Relaxed structures from a DFT study of gaseous GaCl(AsH3); name: (arsine)chlorogallium

They can include metastable forms and fragments. An ion may have rearranged or come apart. Learned potentials proposed many of the starting structures.

The neutral form of GaCl(AsH3) (1 As, 1 Cl, 1 Ga and 3 H atoms, singlet), relaxed in ωB97X-D3(BJ):
6
pbc="F F F"
Ga 1.502 -0.929 -1.924
Cl -0.589 -1.748 -1.789
As 0.208 0.555 0.547
H -1.127 1.078 0.081
H 0.374 1.569 1.66
H -0.369 -0.525 1.426

The cation of GaCl(AsH3) (1 As, 1 Cl, 1 Ga and 3 H atoms, charge +1, doublet), relaxed in ωB97X-D3(BJ):
6
pbc="F F F"
Ga 1.147 -0.661 -1.431
Cl -0.278 -1.992 -2.226
As 0.004 0.47 0.558
H -1.231 1.223 0.184
H 0.821 1.459 1.321
H -0.464 -0.498 1.595

The anion of GaCl(AsH3) (1 As, 1 Cl, 1 Ga and 3 H atoms, charge -1, doublet), relaxed in ωB97X-D3(BJ):
6
pbc="F F F"
Ga 1.971 -0.573 -1.651
Cl -0.235 -1.631 -1.861
As 0.085 0.479 0.544
H -1.216 0.963 -0.063
H -0.028 1.429 1.747
H -0.576 -0.667 1.284
